Relaxed crystal structures

Ca2ZnFeSi4O12 (C2), relaxed in r2SCAN+U:
{"group": "C2", "cell": {"a": 9.825, "b": 8.993, "c": 5.261, "beta": 105.33}, "sites": [["Ca", "2a", 0, 0, 0], ["Ca", "2b", 0, 0.5988, 0.5], ["Zn", "2a", 0, 0.3922, 0], ["Fe", "2b", 0, 0.2059, 0.5], ["Si", "4c", 0.2124, 0.705, 0.0168], ["Si", "4c", 0.2131, 0.89, 0.5185], ["O", "4c", 0.1174, 0.3891, 0.3956], ["O", "4c", 0.1186, 0.2093, 0.9032], ["O", "4c", 0.138, 0.5495, 0.9254], ["O", "4c", 0.1377, 0.0445, 0.427], ["O", "4c", 0.1491, 0.8165, 0.7543], ["O", "4c", 0.1509, 0.7782, 0.2561]]}

Ag2Zn2Fe(PO4)3 (C2/c), relaxed in r2SCAN+U:
{"group": "C2/c", "cell": {"a": 11.636, "b": 12.884, "c": 6.442, "beta": 113.67}, "sites": [["Ag", "4b", 0.5, 0, 0], ["Ag", "4e", 0, 0.982, 0.25], ["Fe", "4e", 0, 0.2669, 0.25], ["Zn", "8f", 0.2866, 0.6551, 0.3817], ["P", "4e", 0, 0.6998, 0.25], ["P", "8f", 0.2298, 0.884, 0.1177], ["O", "8f", 0.4642, 0.7314, 0.533], ["O", "8f", 0.107, 0.6275, 0.2652], ["O", "8f", 0.348, 0.6666, 0.1198], ["O", "8f", 0.1293, 0.3828, 0.3415], ["O", "8f", 0.2136, 0.8206, 0.3037], ["O", "8f", 0.3223, 0.4947, 0.3931]]}

Ag2Mg2Fe(PO4)3 (C2/c), relaxed in r2SCAN+U:
{"group": "C2/c", "cell": {"a": 11.7, "b": 12.703, "c": 6.445, "beta": 113.69}, "sites": [["Ag", "4b", 0.5, 0, 0], ["Ag", "4e", 0, 0.9867, 0.25], ["Fe", "4e", 0, 0.2659, 0.25], ["Mg", "8f", 0.286, 0.6572, 0.3797], ["P", "4e", 0, 0.7017, 0.25], ["P", "8f", 0.2313, 0.8843, 0.1207], ["O", "8f", 0.4632, 0.7275, 0.5331], ["O", "8f", 0.1066, 0.6301, 0.2623], ["O", "8f", 0.3462, 0.6666, 0.1163], ["O", "8f", 0.1286, 0.3832, 0.3396], ["O", "8f", 0.2173, 0.8203, 0.3087], ["O", "8f", 0.3199, 0.4968, 0.391]]}

Ag2Mg2Fe(AsO4)3 (C2/c), relaxed in r2SCAN+U:
{"group": "C2/c", "cell": {"a": 11.846, "b": 12.959, "c": 6.69, "beta": 112.49}, "sites": [["Ag", "4b", 0.5, 0, 0], ["Ag", "4e", 0, 0.991, 0.25], ["Fe", "4e", 0, 0.2658, 0.25], ["Mg", "8f", 0.2888, 0.6574, 0.3829], ["As", "4e", 0, 0.7005, 0.25], ["As", "8f", 0.2298, 0.883, 0.1206], ["O", "8f", 0.4646, 0.7254, 0.5205], ["O", "8f", 0.1138, 0.6199, 0.2667], ["O", "8f", 0.3474, 0.6714, 0.1279], ["O", "8f", 0.1186, 0.3849, 0.3319], ["O", "8f", 0.2133, 0.8131, 0.318], ["O", "8f", 0.3335, 0.5013, 0.3967]]}

Ag2Zn2Fe(PO4)3 (Cc), relaxed in r2SCAN+U:
{"group": "Cc", "cell": {"a": 11.786, "b": 12.729, "c": 6.435, "beta": 113.38}, "sites": [["Ag", "4a", 0.5, 0.0024, 0.005], ["Ag", "4a", 0.0132, 0.9918, 0.2631], ["Zn", "4a", 0.0118, 0.2681, 0.2538], ["Fe", "4a", 0.2914, 0.659, 0.3834], ["Zn", "4a", 0.7244, 0.6506, 0.1353], ["P", "4a", 0.0081, 0.7107, 0.2571], ["P", "4a", 0.2448, 0.8828, 0.1297], ["P", "4a", 0.7724, 0.8922, 0.3844], ["O", "4a", 0.4684, 0.7197, 0.5397], ["O", "4a", 0.5487, 0.7203, 0.9723], ["O", "4a", 0.1144, 0.6379, 0.2611], ["O", "4a", 0.9049, 0.6361, 0.2473], ["O", "4a", 0.3452, 0.6616, 0.1179], ["O", "4a", 0.6686, 0.6678, 0.3958], ["O", "4a", 0.1349, 0.3952, 0.3344], ["O", "4a", 0.8818, 0.3881, 0.1706], ["O", "4a", 0.2327, 0.8151, 0.3197], ["O", "4a", 0.7941, 0.8313, 0.1973], ["O", "4a", 0.3295, 0.5043, 0.4041], ["O", "4a", 0.6879, 0.4922, 0.1311]]}

Ag2Zn2Fe(PO4)3 (Cc), relaxed in PBEsol:
{"group": "Cc", "cell": {"a": 11.741, "b": 12.723, "c": 6.435, "beta": 113.66}, "sites": [["Ag", "4a", 0.5, 0.0029, 0.005], ["Ag", "4a", 0.0103, 0.9948, 0.2574], ["Zn", "4a", 0.0092, 0.2689, 0.2521], ["Fe", "4a", 0.2906, 0.6578, 0.3834], ["Zn", "4a", 0.7212, 0.6508, 0.1292], ["P", "4a", 0.0061, 0.708, 0.2549], ["P", "4a", 0.2416, 0.883, 0.1266], ["P", "4a", 0.7723, 0.8912, 0.3837], ["O", "4a", 0.4665, 0.7229, 0.5359], ["O", "4a", 0.547, 0.7229, 0.9716], ["O", "4a", 0.1139, 0.6343, 0.2601], ["O", "4a", 0.9026, 0.6321, 0.2466], ["O", "4a", 0.345, 0.6631, 0.1189], ["O", "4a", 0.6671, 0.6692, 0.3912], ["O", "4a", 0.1329, 0.3964, 0.3306], ["O", "4a", 0.8807, 0.3909, 0.1721], ["O", "4a", 0.2286, 0.815, 0.3164], ["O", "4a", 0.7941, 0.83, 0.1958], ["O", "4a", 0.3314, 0.5038, 0.4058], ["O", "4a", 0.6812, 0.4927, 0.1222]]}

AgFeGe2O6 (C2/c), relaxed in r2SCAN+U:
{"group": "C2/c", "cell": {"a": 10.088, "b": 9.044, "c": 5.552, "beta": 107.33}, "sites": [["Ag", "4e", 0, 0.2972, 0.25], ["Fe", "4e", 0, 0.9002, 0.25], ["Ge", "8f", 0.286, 0.0931, 0.2212], ["O", "8f", 0.1047, 0.074, 0.1277], ["O", "8f", 0.3518, 0.2703, 0.2769], ["O", "8f", 0.3589, 0.9997, 0.0126]]}

Ag2Zn2Fe(PO4)3 (P21), relaxed in r2SCAN+U:
{"group": "P2_1", "cell": {"a": 8.886, "b": 8.356, "c": 8.836, "beta": 120.79}, "sites": [["Ag", "2a", 0.3572, 0.2214, 0.6826], ["Ag", "2a", 0.6511, 0.27, 0.3311], ["Fe", "2a", 0.0121, 0.069, 0.3215], ["Zn", "2a", 0.3178, 0.0615, 0.9867], ["Zn", "2a", 0.682, 0.0612, 0.6836], ["P", "2a", 0.023, 0.4455, 0.3569], ["P", "2a", 0.3239, 0.4412, 0.9859], ["P", "2a", 0.6525, 0.4507, 0.6758], ["O", "2a", 0.1062, 0.2747, 0.4036], ["O", "2a", 0.2848, 0.2781, 0.892], ["O", "2a", 0.6244, 0.2784, 0.7159], ["O", "2a", 0.0735, 0.9685, 0.5389], ["O", "2a", 0.4775, 0.9758, 0.9123], ["O", "2a", 0.4406, 0.9809, 0.524], ["O", "2a", 0.1481, 0.9747, 0.2437], ["O", "2a", 0.1047, 0.9505, 0.8386], ["O", "2a", 0.7499, 0.9441, 0.8931], ["O", "2a", 0.7693, 0.0699, 0.1642], ["O", "2a", 0.417, 0.0661, 0.2381], ["O", "2a", 0.8262, 0.0664, 0.5775]]}
